Relaxed point defects in CaGe4O9 (C2)

Each is one defect in a periodic cell, named by the atoms that it adds and removes. Nearby atoms may have rearranged, and its site needn't be the most stable one. Unless it was free, the lattice is the bulk crystal's, which may come from another functional.

Ni in place of one Ge atom (Ca5Ge19NiO45, charge -2, atomic moments summing to 2 μB), loosely relaxed in r2SCAN:
70
Lattice="0.5409 -5.5596 -8.4659 0.5409 5.5596 -8.4659 9.28 0 -4.2446" pbc="T T T"
O 9.329 -2.065 -17.508
O 6.009 0.788 -17.398
Ca 8.304 0.031 -16.848
O 3.422 0.777 -16.434
O 7.217 -2.046 -16.274
Ge 9.347 3.122 -15.53
O 5.485 1.933 -15.214
O 2.277 -0.996 -14.841
O 9.419 -0.98 -14.849
O 5.193 -0.818 -14.836
Ge 3.668 0.128 -14.806
O 9.177 1.647 -14.608
O 1.939 1.804 -14.45
Ge 8.846 -2.432 -14.052
Ge 5.286 3.22 -14.045
O 7.299 -2.047 -13.315
O 3.988 0.802 -13.206
Ge 6.198 -3.475 -12.714
O 2.543 -3.024 -12.688
Ge 2.65 2.04 -12.702
O 6.335 2.649 -12.738
Ca 9.817 5.468 -12.706
Ca 6.265 0.024 -12.632
O 1.415 0.698 -12.259
O 8.402 0.713 -12.226
O 5.128 -2.021 -12.106
O 8.865 3.585 -11.769
Ge 3.545 -2.363 -11.399
Ge 7.223 3.249 -11.311
O 6.882 -3.662 -10.969
O 3.436 1.935 -11.006
Ge 5.19 -5.336 -10.592
O 3.037 -0.877 -10.635
Ge 1.522 0.181 -10.552
Ge 8.86 0.176 -10.639
O 3.744 4.728 -10.629
O 6.655 4.753 -10.571
O 7.337 -0.87 -10.549
O 3.499 -3.674 -10.206
O 6.887 1.956 -10.169
Ge 3.147 3.247 -9.869
Ge 6.827 -2.352 -9.778
O 1.517 3.605 -9.39
O 5.239 -2.022 -9.081
O 1.961 0.686 -8.947
O 8.954 0.71 -8.938
Ge 4.187 -3.483 -8.456
O 0.555 -3.102 -8.485
O 7.816 -3.021 -8.483
Ca 4.105 0.013 -8.543
Ni 0.555 1.998 -8.467
Ge 7.702 2.034 -8.489
O 4.033 2.638 -8.442
O 6.382 0.78 -7.988
O 3.084 -2.057 -7.851
Ge 1.521 -2.44 -7.145
Ge 5.082 3.219 -7.14
O 8.396 1.794 -6.734
O 1.22 1.638 -6.569
Ge 6.691 0.147 -6.367
O 0.956 -0.982 -6.348
O 8.072 -0.998 -6.321
O 5.165 -0.802 -6.331
O 4.926 1.923 -5.972
Ge 1.01 3.108 -5.65
O 3.15 -2.051 -4.904
O 6.954 0.778 -4.731
Ca 2.08 0.032 -4.348
O 4.366 0.8 -3.781
O 1.029 -2.052 -3.673

Ni in place of one Ge atom (Ca5Ge19NiO45), loosely relaxed in r2SCAN:
70
Lattice="0.5409 -5.5596 -8.4659 0.5409 5.5596 -8.4659 9.28 0 -4.2446" pbc="T T T"
O 9.35 -2.029 -17.569
O 5.99 0.783 -17.471
Ca 8.276 0.01 -16.973
O 3.38 0.773 -16.47
O 7.212 -2.057 -16.318
Ge 9.285 3.191 -15.577
O 5.406 1.847 -15.243
O 2.169 -0.874 -14.842
O 5.116 -0.905 -14.844
O 9.324 -0.851 -14.83
Ge 3.659 0.14 -14.845
O 1.888 1.891 -14.435
O 9.151 1.852 -14.429
Ge 8.847 -2.36 -14.051
Ge 5.252 3.145 -14.069
O 7.257 -2.049 -13.364
O 3.914 0.765 -13.211
O 2.654 -3.004 -12.768
Ge 6.23 -3.51 -12.675
Ca 6.217 -0.021 -12.707
Ge 2.615 2.051 -12.712
Ni 9.816 2.057 -12.718
O 6.219 2.477 -12.726
O 8.55 0.782 -12.253
O 1.288 0.791 -12.232
O 8.772 3.495 -12.082
O 5.161 -2.047 -12.023
Ge 3.552 -2.354 -11.367
Ge 7.199 3.122 -11.391
O 7.026 -3.655 -10.983
O 3.347 1.842 -10.985
Ge 5.175 -5.493 -10.588
O 2.976 -0.87 -10.596
O 7.383 -0.861 -10.578
Ge 1.506 0.19 -10.581
Ge 8.851 0.208 -10.599
O 6.656 4.624 -10.627
O 3.689 4.636 -10.54
O 3.346 -3.658 -10.206
O 7.059 1.836 -10.204
Ge 6.813 -2.354 -9.82
Ge 3.16 3.117 -9.794
O 5.206 -2.044 -9.155
O 1.581 3.486 -9.116
O 1.816 0.8 -8.943
O 9.088 0.795 -8.943
Ge 4.134 -3.501 -8.509
O 0.54 -2.985 -8.461
Ca 4.156 -0.015 -8.478
Ge 7.763 2.057 -8.464
O 7.718 -3.005 -8.423
O 4.135 2.483 -8.449
O 6.458 0.772 -7.973
O 3.102 -2.041 -7.823
Ge 1.517 -2.352 -7.119
Ge 5.115 3.144 -7.112
O 1.19 1.852 -6.757
O 8.486 1.89 -6.74
O 8.214 -0.867 -6.357
O 5.265 -0.914 -6.347
O 1.031 -0.846 -6.345
Ge 6.719 0.135 -6.345
O 4.947 1.848 -5.938
Ge 1.083 3.195 -5.609
O 3.155 -2.053 -4.868
O 6.99 0.77 -4.72
Ca 2.084 0.006 -4.209
O 4.382 0.77 -3.714
O 1.027 -2.041 -3.6
Ca 0.008 0.002 -0.008

Ni in place of one Ge atom (Ca5Ge19NiO45, charge +2, atomic moments summing to 1.7 μB), loosely relaxed in r2SCAN:
70
Lattice="0.5409 -5.5596 -8.4659 0.5409 5.5596 -8.4659 9.28 0 -4.2446" pbc="T T T"
O 9.354 -2.037 -17.555
O 5.982 0.772 -17.464
Ca 8.28 0.011 -16.974
O 3.387 0.762 -16.481
O 7.209 -2.056 -16.333
Ge 9.269 3.214 -15.579
O 5.371 1.831 -15.228
O 2.161 -0.857 -14.839
O 5.104 -0.919 -14.826
O 9.346 -0.826 -14.785
Ge 3.662 0.144 -14.839
O 1.905 1.891 -14.463
O 9.205 1.849 -14.43
Ge 5.256 3.153 -14.071
Ge 8.858 -2.348 -14.042
O 7.274 -2.043 -13.336
O 3.891 0.761 -13.195
O 2.655 -3.009 -12.771
Ge 6.235 -3.498 -12.675
Ca 6.172 -0.023 -12.721
Ge 2.603 2.061 -12.724
O 6.237 2.474 -12.742
O 1.271 0.796 -12.251
O 8.555 0.825 -12.237
O 8.796 3.481 -12.064
O 5.166 -2.054 -12.033
Ge 3.556 -2.351 -11.381
Ge 7.196 3.129 -11.404
O 3.257 1.821 -10.957
O 6.982 -3.682 -10.949
Ge 5.181 -5.5 -10.595
O 2.992 -0.874 -10.587
O 7.38 -0.884 -10.6
Ge 1.546 0.199 -10.606
Ge 8.821 0.186 -10.571
O 3.695 4.627 -10.551
O 6.665 4.623 -10.629
O 3.384 -3.673 -10.225
O 7.101 1.815 -10.231
Ge 6.81 -2.354 -9.798
Ge 3.175 3.127 -9.779
O 5.205 -2.048 -9.144
O 1.59 3.482 -9.083
O 1.826 0.818 -8.935
O 9.101 0.799 -8.935
Ca 0.541 -5.546 -8.465
Ge 4.135 -3.493 -8.505
O 0.549 -3.015 -8.476
Ca 4.191 -0.023 -8.455
Ni 0.555 2.048 -8.46
Ge 7.761 2.061 -8.463
O 7.707 -3.014 -8.406
O 4.142 2.468 -8.448
O 6.487 0.743 -8
O 3.101 -2.043 -7.835
Ge 1.51 -2.346 -7.15
Ge 5.113 3.15 -7.117
O 1.192 1.85 -6.745
O 8.446 1.884 -6.724
O 1.028 -0.824 -6.402
O 5.257 -0.906 -6.349
O 8.193 -0.87 -6.326
Ge 6.705 0.157 -6.337
O 5.021 1.824 -5.964
Ge 1.091 3.217 -5.599
O 3.158 -2.059 -4.853
O 6.991 0.767 -4.693
Ca 2.099 0.014 -4.213
O 4.39 0.767 -3.725
O 1.005 -2.033 -3.629

Ni in place of one Ge atom (Ca5Ge19NiO45, charge -4, atomic moments summing to 1.9 μB), loosely relaxed in r2SCAN:
70
Lattice="0.5409 -5.5596 -8.4659 0.5409 5.5596 -8.4659 9.28 0 -4.2446" pbc="T T T"
O 9.394 -2.042 -17.569
O 6.075 0.748 -17.503
Ca 8.423 0.041 -16.938
O 3.505 0.678 -16.498
O 7.283 -2.026 -16.225
Ge 9.318 3.373 -15.518
O 9.185 -3.565 -15.263
O 5.447 1.878 -15.234
O 2.362 -1.034 -14.864
O 5.22 -0.843 -14.842
O 9.428 -0.752 -14.797
Ge 3.715 0.158 -14.812
O 2.029 1.74 -14.579
O 9.563 1.853 -14.598
Ge 8.931 -2.283 -14.103
Ge 5.285 3.216 -14.08
O 7.353 -2.031 -13.349
O 3.991 0.74 -13.163
Ge 6.289 -3.511 -12.667
Ca 6.262 -0.011 -12.651
Ge 2.601 2.018 -12.73
O 6.214 2.574 -12.689
O 2.649 -3.003 -12.628
O 1.429 0.592 -12.378
O 8.327 1.005 -12.124
O 5.232 -2.047 -12.001
O 8.91 3.651 -12.011
Ge 7.377 3.057 -11.416
Ge 3.624 -2.316 -11.315
O 7.175 -3.621 -11.041
O 3.089 1.862 -10.885
O 6.792 4.616 -10.655
O 3.094 -0.804 -10.633
O 7.396 -0.831 -10.552
Ge 8.915 0.256 -10.628
Ge 1.62 0.416 -10.573
Ge 5.252 5.475 -10.586
O 3.777 4.496 -10.52
O 3.379 -3.659 -10.19
O 6.942 1.957 -10.094
Ge 6.931 -2.373 -9.81
Ge 2.859 3.164 -9.538
O 5.291 -2.091 -9.155
O 8.978 0.709 -8.907
O 1.941 0.553 -8.827
Ge 4.221 -3.552 -8.52
O 7.891 -3.062 -8.511
O 0.595 -3.016 -8.524
Ca 4.096 -0.014 -8.507
O 4.235 2.479 -8.461
Ca 0.553 -5.481 -8.409
Ni 0.735 2.078 -8.435
Ge 7.767 2.06 -8.43
O 3.146 -2.105 -7.878
O 6.464 0.787 -7.86
Ge 1.569 -2.399 -7.166
Ge 5.141 3.165 -7.11
O 0.947 -0.942 -6.461
O 1.194 1.693 -6.537
O 7.094 -1.745 -6.428
Ge 6.558 -0.063 -6.318
O 4.853 -0.669 -6.229
O 4.914 1.962 -5.857
Ge 1.141 3.126 -5.547
O 3.145 -2.156 -4.903
O 7.018 0.741 -4.814
O 0.959 -2.12 -3.895
Ca 1.734 0.062 -3.578
O 4.461 0.788 -3.633
O 0.13 -0.664 -2.039

Ni in place of one Ge atom (Ca5Ge19NiO45, charge -3, atomic moments summing to 1.1 μB), loosely relaxed in r2SCAN:
70
Lattice="0.5409 -5.5596 -8.4659 0.5409 5.5596 -8.4659 9.28 0 -4.2446" pbc="T T T"
O 6.031 0.735 -17.471
Ca 8.291 -0.067 -16.962
Ca 1.103 0.062 -16.836
O 3.45 0.581 -16.508
O 7.13 -2.037 -16.383
Ge 9.245 3.155 -15.584
O 5.479 1.662 -15.184
O 9.396 -0.966 -14.87
O 4.927 -0.954 -14.747
O 2.036 -0.772 -14.685
Ge 3.517 0.287 -14.744
O 2.156 1.793 -14.459
O 9.084 1.852 -14.408
Ge 8.907 -2.485 -14.059
O 7.325 -2.042 -13.354
O 3.957 0.705 -13.058
O 6.28 2.553 -12.933
Ge 6.254 -3.485 -12.718
Ca 6.252 0.059 -12.675
Ge 2.644 2.054 -12.716
O 2.553 -2.973 -12.643
O 1.273 0.765 -12.206
O 5.16 -2.046 -12.066
O 8.61 0.759 -12.093
O 8.759 3.494 -12.05
Ge 7.114 3.153 -11.507
Ge 3.599 -2.381 -11.318
O 6.979 -3.679 -10.995
O 3.232 1.851 -10.935
Ge 9.083 -0.25 -10.663
O 6.703 4.706 -10.735
Ge 5.216 -5.442 -10.629
Ge 1.557 0.13 -10.586
O 3.75 4.643 -10.56
O 3.026 -0.914 -10.517
O 7.292 -0.852 -10.541
O 6.759 1.947 -10.286
O 3.392 -3.713 -10.189
Ge 6.781 -2.37 -9.824
Ge 3.157 3.17 -9.788
O 5.18 -2.11 -9.157
O 8.735 3.439 -9.173
O 1.551 3.545 -9.19
O 9.019 0.763 -9.144
O 1.814 0.752 -8.955
Ge 7.646 1.96 -8.652
O 0.692 -3.155 -8.622
Ge 4.129 -3.605 -8.437
O 7.703 -3.056 -8.447
Ge 0.553 2.053 -8.42
O 4.071 2.494 -8.433
Ca 3.984 -0.106 -8.255
O 6.378 0.694 -8.086
O 3.322 -2.211 -7.51
Ni 1.325 -2.115 -7.083
Ge 5.045 3.227 -7.13
O 8.283 1.815 -6.858
O 1.516 2.092 -6.841
O 5.28 -0.87 -6.351
O 8.178 -0.885 -6.397
Ge 6.736 0.199 -6.413
O 1.633 -0.44 -6.31
O 5.023 1.866 -5.994
Ge 4.552 -2.404 -5.816
Ge 1.08 3.198 -5.581
O 3.257 -2.065 -4.659
O 6.986 0.766 -4.742
Ca 2.086 0.016 -4.171
O 4.366 0.821 -3.752
O 0.96 -2.052 -3.667

Ni in place of one Ge atom (Ca5Ge19NiO45, charge -1, atomic moments summing to 1 μB), loosely relaxed in r2SCAN:
70
Lattice="0.5409 -5.5596 -8.4659 0.5409 5.5596 -8.4659 9.28 0 -4.2446" pbc="T T T"
O 9.33 -2.062 -17.586
O 6.002 0.769 -17.431
Ca 8.301 -0.005 -16.929
O 3.394 0.768 -16.461
O 7.196 -2.042 -16.328
Ge 9.371 3.173 -15.447
O 5.414 1.878 -15.226
O 9.363 -0.924 -14.856
O 2.216 -0.925 -14.849
O 5.155 -0.848 -14.836
Ge 3.659 0.145 -14.822
O 1.909 1.829 -14.447
O 9.182 1.766 -14.4
Ge 8.839 -2.405 -14.058
Ge 5.27 3.188 -14.067
O 7.293 -2.025 -13.312
O 3.935 0.773 -13.194
O 2.585 -3.03 -12.756
O 6.303 2.574 -12.759
Ge 6.221 -3.459 -12.689
Ge 2.625 2.045 -12.705
Ca 9.815 5.5 -12.709
Ca 6.234 0.02 -12.64
O 8.44 0.687 -12.189
O 1.326 0.763 -12.221
O 5.13 -2.023 -12.086
O 8.868 3.472 -11.921
Ge 3.541 -2.373 -11.409
Ge 7.235 3.175 -11.363
O 3.373 1.892 -10.989
O 6.92 -3.682 -10.933
O 3.818 4.674 -10.652
Ge 5.261 -5.384 -10.62
O 3.005 -0.887 -10.633
Ge 8.825 0.089 -10.606
Ge 1.515 0.161 -10.562
O 6.74 4.725 -10.649
O 7.343 -0.934 -10.488
O 3.427 -3.675 -10.224
O 6.884 1.922 -10.184
Ge 3.173 3.232 -9.865
Ge 6.832 -2.415 -9.699
O 1.544 3.62 -9.389
O 5.224 -2.055 -9.08
O 9.031 0.785 -8.989
O 1.875 0.692 -8.929
Ge 4.15 -3.506 -8.493
O 0.548 -3.056 -8.484
Ca 4.122 0 -8.518
Ge 7.706 2.043 -8.506
Ni 0.582 1.967 -8.437
O 4.029 2.589 -8.435
O 7.773 -3.044 -8.334
O 6.413 0.763 -7.996
O 3.084 -2.057 -7.852
Ge 1.523 -2.418 -7.14
Ge 5.083 3.202 -7.144
O 8.419 1.85 -6.763
O 1.295 1.772 -6.746
Ge 6.686 0.17 -6.352
O 1.012 -0.933 -6.341
O 8.114 -0.916 -6.309
O 5.189 -0.833 -6.327
O 4.974 1.902 -5.97
Ge 1.045 3.14 -5.67
O 3.151 -2.064 -4.892
O 6.978 0.811 -4.723
Ca 2.113 0.005 -4.268
O 4.389 0.812 -3.769
O 1.015 -2.04 -3.665

Ni in place of one Ge atom (Ca5Ge19NiO45, charge +1, atomic moments summing to 0.9 μB), loosely relaxed in r2SCAN:
70
Lattice="0.5409 -5.5596 -8.4659 0.5409 5.5596 -8.4659 9.28 0 -4.2446" pbc="T T T"
O 9.35 -2.028 -17.562
O 5.988 0.777 -17.472
Ca 8.268 0.018 -16.978
O 3.378 0.769 -16.472
O 7.209 -2.058 -16.322
Ge 9.28 3.208 -15.587
O 5.398 1.838 -15.239
O 2.16 -0.87 -14.845
O 5.104 -0.912 -14.834
O 9.332 -0.824 -14.778
Ge 3.651 0.141 -14.846
O 1.882 1.899 -14.444
O 9.175 1.852 -14.434
Ge 5.255 3.147 -14.076
Ge 8.851 -2.357 -14.044
O 7.259 -2.048 -13.36
O 3.893 0.763 -13.205
O 2.656 -3.004 -12.77
Ge 6.234 -3.515 -12.676
Ca 6.17 -0.036 -12.724
Ge 2.601 2.06 -12.725
Ni 9.816 2.051 -12.716
O 6.221 2.471 -12.731
O 1.271 0.795 -12.244
O 8.544 0.824 -12.243
O 8.78 3.488 -12.084
O 5.166 -2.057 -12.021
Ge 3.557 -2.363 -11.367
Ge 7.196 3.127 -11.4
O 7.023 -3.665 -10.977
O 3.287 1.828 -10.969
Ge 5.176 -5.499 -10.589
O 2.993 -0.872 -10.589
O 7.377 -0.869 -10.593
Ge 1.537 0.185 -10.605
Ge 8.828 0.197 -10.575
O 6.659 4.618 -10.627
O 3.69 4.626 -10.545
O 3.345 -3.664 -10.205
O 7.102 1.819 -10.221
Ge 6.809 -2.361 -9.819
Ge 3.164 3.122 -9.781
O 5.205 -2.052 -9.155
O 1.578 3.482 -9.101
O 1.819 0.828 -8.949
O 9.101 0.795 -8.935
Ca 0.547 -5.536 -8.472
Ge 4.133 -3.506 -8.508
O 0.542 -3.001 -8.466
Ca 4.195 -0.026 -8.457
Ge 7.773 2.062 -8.452
O 7.712 -3.004 -8.418
O 4.14 2.474 -8.448
O 6.48 0.763 -7.981
O 3.106 -2.042 -7.821
Ge 1.515 -2.353 -7.136
Ge 5.112 3.145 -7.108
O 1.174 1.848 -6.75
O 8.49 1.898 -6.737
O 5.269 -0.913 -6.351
O 1.029 -0.821 -6.404
O 8.211 -0.867 -6.343
Ge 6.72 0.142 -6.339
O 4.965 1.836 -5.946
Ge 1.086 3.207 -5.601
O 3.158 -2.055 -4.862
O 6.995 0.77 -4.713
Ca 2.1 0.018 -4.206
O 4.383 0.768 -3.713
O 1.02 -2.031 -3.617

Ni in place of one Ge atom (Ca5Ge19NiO45, charge +4), loosely relaxed in r2SCAN:
70
Lattice="0.5409 -5.5596 -8.4659 0.5409 5.5596 -8.4659 9.28 0 -4.2446" pbc="T T T"
O 5.961 0.571 -17.449
Ca 8.352 0.017 -17.209
O 3.255 0.727 -16.418
O 7.332 -2.098 -16.039
Ge 9.249 3.148 -15.624
O 5.193 1.846 -15.284
O 9.086 -3.695 -15.059
O 9.209 -0.617 -15.142
Ge 3.606 0.068 -14.812
O 5.05 -0.974 -14.741
O 2.04 -0.808 -14.726
Ge 8.666 -2.127 -14.359
O 9.462 1.815 -14.439
Ge 5.22 3.098 -14.055
O 3.846 0.867 -13.255
O 7.32 -2.085 -13.214
O 6.247 2.341 -12.787
O 2.657 -3.027 -12.703
Ca 6.13 -0.16 -12.667
Ge 6.272 -3.587 -12.615
Ge 2.715 2.139 -12.51
O 1.357 0.903 -12.408
O 8.824 0.336 -12.218
O 8.76 3.351 -12.123
O 5.186 -2.157 -11.904
Ge 7.193 3.008 -11.444
Ge 3.535 -2.394 -11.299
O 6.984 -3.82 -10.869
O 3.218 1.788 -10.778
O 2.984 -0.824 -10.701
Ge 1.497 0.252 -10.721
O 6.616 4.394 -10.559
O 3.695 4.602 -10.571
Ge 5.234 5.513 -10.634
O 7.243 -0.984 -10.442
Ge 8.558 0.21 -10.385
O 7.254 1.628 -10.302
O 3.256 -3.737 -10.181
Ge 6.675 -2.495 -9.741
Ge 3.25 3.185 -9.671
O 5.032 -2.19 -9.084
O 0.929 -2.116 -9.148
O 8.767 3.404 -9.109
O 1.85 0.519 -8.869
O 1.718 3.473 -8.907
O 9.061 0.682 -8.759
Ca 4.362 0.051 -8.691
Ge 4.123 -3.783 -8.571
O 4.345 2.492 -8.477
Ge 0.648 2.021 -8.403
O 7.594 -3.106 -8.335
Ge 7.854 1.978 -8.292
Ni 1.129 -0.899 -7.894
O 6.496 0.747 -7.927
O 2.527 -2.045 -7.394
Ge 5.136 3.108 -7.011
O 1.382 -2.497 -6.923
O 1.347 1.9 -6.705
O 5.185 -0.979 -6.398
O 8.12 -0.998 -6.301
Ge 6.641 0.062 -6.282
O 1.103 -0.391 -6.205
O 5.017 1.783 -5.883
Ge 1.108 3.193 -5.517
O 3.178 -2.066 -4.747
O 6.987 0.659 -4.652
Ca 9.265 -0.047 -4.382
Ca 2.106 0.071 -4.085
O 4.408 0.697 -3.714
O 0.983 -2.025 -3.647

Ni in place of one Ge atom (Ca5Ge19NiO45, charge +3, atomic moments summing to 0.9 μB), loosely relaxed in r2SCAN:
70
Lattice="0.5409 -5.5596 -8.4659 0.5409 5.5596 -8.4659 9.28 0 -4.2446" pbc="T T T"
O 9.408 -2.047 -17.502
O 5.938 0.675 -17.36
Ca 8.239 0.012 -16.881
O 7.27 -2.055 -16.282
O 3.228 1.139 -16.045
Ge 9.279 3.176 -15.637
O 5.631 1.89 -15.251
O 2.186 -0.958 -14.854
O 5.192 -0.877 -14.895
O 9.37 -0.902 -14.818
Ge 3.675 -0.006 -14.735
O 9.124 1.831 -14.522
Ge 8.989 -2.398 -13.952
O 7.407 -2.123 -13.247
O 3.915 0.703 -13.156
Ca 6.277 -0.083 -12.81
Ge 9.787 2.025 -12.79
Ge 6.265 -3.558 -12.677
O 2.668 -3.061 -12.712
O 5.918 2.67 -12.608
Ge 2.768 2.001 -12.468
O 8.511 0.705 -12.345
O 1.407 0.793 -12.244
O 8.682 3.486 -12.198
O 5.194 -2.079 -12.103
O 1.641 3.47 -12.054
Ge 3.638 -2.404 -11.354
Ge 7.122 3.262 -11.444
O 6.936 -3.722 -10.934
O 3.59 1.921 -10.892
Ge 5.184 -5.409 -10.568
O 3.062 -0.897 -10.642
O 7.246 -0.78 -10.617
Ge 1.558 0.076 -10.589
Ge 8.449 0.551 -10.589
O 6.641 4.649 -10.509
O 3.692 4.683 -10.54
O 9.448 -2.482 -10.391
O 7.195 1.902 -10.253
O 3.512 -3.736 -10.185
Ge 6.867 -2.323 -9.865
Ge 3.207 3.198 -9.725
O 5.282 -2.011 -9.168
O 1.589 3.499 -9.123
O 1.877 0.807 -9.011
O 9.069 0.699 -8.938
O 0.877 -3.157 -8.586
Ca 4.198 0.066 -8.61
Ge 4.319 -3.45 -8.485
O 7.768 -3.025 -8.502
O 4.109 2.525 -8.371
Ge 7.84 2.094 -8.337
O 3.227 -2.026 -7.953
O 6.497 0.824 -7.98
Ni 1.86 -2.749 -7.134
Ge 5.179 3.126 -7.107
O 1.051 1.793 -6.731
O 8.581 1.849 -6.667
O 0.716 -1.405 -6.635
O 8.163 -0.897 -6.431
Ge 6.669 0.129 -6.355
O 5.134 -0.811 -6.344
O 5.036 1.845 -5.935
Ge 4.683 -2.375 -5.699
Ge 1.111 3.122 -5.559
O 2.851 -2.397 -5.399
O 7 0.698 -4.71
Ca 9.22 -0.047 -4.369
Ca 2.016 0.132 -3.96
O 4.397 0.718 -3.752

Sb in place of one Ge atom (Ca5Ge19O45Sb, charge +1), loosely relaxed in r2SCAN:
70
Lattice="0.5409 -5.5596 -8.4659 0.5409 5.5596 -8.4659 9.28 0 -4.2446" pbc="T T T"
O 9.326 -2.061 -17.604
O 6.012 0.768 -17.396
Ca 8.296 -0.001 -16.928
O 3.381 0.779 -16.407
O 7.235 -2.044 -16.285
Ge 9.248 3.211 -15.633
O 5.464 1.863 -15.187
O 2.151 -0.874 -14.761
O 5.111 -0.913 -14.812
O 9.426 -0.896 -14.813
Ge 3.646 0.106 -14.801
O 9.019 1.909 -14.456
O 1.818 1.883 -14.412
Ge 8.858 -2.39 -14.063
Ge 5.257 3.18 -14.043
O 7.299 -2.035 -13.332
O 3.912 0.785 -13.198
Ca 9.818 -5.482 -12.683
Ge 6.229 -3.502 -12.725
Ca 6.174 0.007 -12.714
Ge 2.602 2.059 -12.719
O 6.233 2.546 -12.694
O 2.561 -3.041 -12.606
O 1.311 0.771 -12.202
O 5.164 -2.056 -12.088
O 8.495 0.746 -12.143
O 8.744 3.55 -11.995
Ge 3.631 -2.435 -11.329
Ge 7.132 3.201 -11.314
O 6.913 -3.726 -10.979
O 3.333 1.86 -10.988
Ge 5.198 -5.352 -10.589
O 3.14 -0.907 -10.591
O 7.243 -0.917 -10.566
Ge 1.66 0.061 -10.635
O 3.757 4.688 -10.616
O 6.661 4.72 -10.589
Ge 8.731 0.026 -10.536
O 3.466 -3.735 -10.166
O 6.952 1.886 -10.174
Ge 3.248 3.198 -9.861
Ge 6.75 -2.436 -9.808
O 5.202 -2.067 -9.085
O 1.658 3.567 -9.141
O 1.884 0.71 -8.991
O 9.064 0.797 -8.998
O 0.575 -3.031 -8.49
O 7.782 -3.041 -8.505
Ge 7.734 2.05 -8.475
O 4.141 2.525 -8.482
Ge 4.166 -3.526 -8.423
Ca 4.203 -0.019 -8.442
Sb 0.568 2.056 -8.444
O 6.462 0.743 -7.994
O 3.109 -2.059 -7.791
Ge 1.522 -2.4 -7.122
Ge 5.113 3.171 -7.14
O 8.467 1.857 -6.756
O 1.445 1.927 -6.698
O 0.976 -0.887 -6.386
O 8.192 -0.879 -6.354
O 5.25 -0.878 -6.329
Ge 6.721 0.155 -6.348
O 4.984 1.851 -5.99
Ge 1.117 3.191 -5.502
O 3.125 -2.055 -4.897
O 7.001 0.787 -4.723
Ca 2.1 0.006 -4.254
O 4.367 0.798 -3.768
O 1.023 -2.038 -3.58

Sb in place of one Ge atom (Ca5Ge19O45Sb, charge -1), loosely relaxed in r2SCAN:
70
Lattice="0.5409 -5.5596 -8.4659 0.5409 5.5596 -8.4659 9.28 0 -4.2446" pbc="T T T"
O 9.256 -2.037 -17.656
O 6.032 0.792 -17.399
Ca 8.282 0.001 -16.968
O 3.447 0.653 -16.475
O 7.078 -1.984 -16.445
Ge 9.264 3.145 -15.558
O 5.339 1.881 -15.193
O 9.394 -1.03 -14.905
O 2.169 -0.867 -14.756
Ge 3.612 0.226 -14.754
O 5.097 -0.859 -14.738
O 2.145 1.792 -14.419
O 9.01 1.837 -14.406
Ge 8.903 -2.548 -14.107
O 7.419 -2.089 -13.263
O 3.984 0.729 -13.083
O 6.343 2.557 -12.851
Ge 6.297 -3.531 -12.691
O 2.552 -3 -12.669
Ge 9.808 2.017 -12.711
Ca 6.285 0.013 -12.643
Ge 2.714 2.042 -12.627
O 1.343 0.774 -12.169
O 5.213 -2.054 -12.072
O 8.564 0.735 -12.139
O 1.572 3.463 -12.025
O 8.781 3.49 -12.044
Ge 3.631 -2.4 -11.388
Ge 7.153 3.239 -11.433
O 6.98 -3.682 -10.95
O 3.427 1.857 -10.906
O 6.666 4.749 -10.673
Ge 5.182 -5.36 -10.569
O 3.067 -0.94 -10.577
Ge 1.562 0.029 -10.592
O 7.429 -0.902 -10.502
Ge 8.947 0.094 -10.529
O 3.738 4.681 -10.505
O 6.792 1.94 -10.315
O 3.531 -3.744 -10.248
Ge 6.798 -2.38 -9.774
Ge 3.192 3.17 -9.78
O 1.55 3.46 -9.214
O 0.891 -3.458 -9.059
O 5.205 -2.059 -9.1
O 1.794 0.699 -8.976
O 8.97 0.943 -9.001
Ge 7.526 2.07 -8.636
Ge 4.111 -3.531 -8.457
O 7.788 -3.067 -8.465
Ca 0.576 5.443 -8.506
Ca 4.078 -0.043 -8.422
O 3.982 2.531 -8.331
O 6.301 0.707 -8.14
O 3.019 -2.1 -7.837
Sb 1.155 -2.34 -7.254
Ge 5.049 3.243 -7.106
O 8.06 1.789 -6.874
O 1.342 1.941 -6.788
O 8.162 -0.872 -6.45
Ge 6.727 0.257 -6.45
O 5.242 -0.83 -6.376
O 1.277 -0.642 -6.065
O 5.086 1.892 -5.976
Ge 4.711 -2.319 -5.61
Ge 1.048 3.181 -5.584
O 3.227 -2.036 -4.716
O 6.993 0.705 -4.727
Ca 2.098 0.019 -4.061
O 4.393 0.794 -3.757
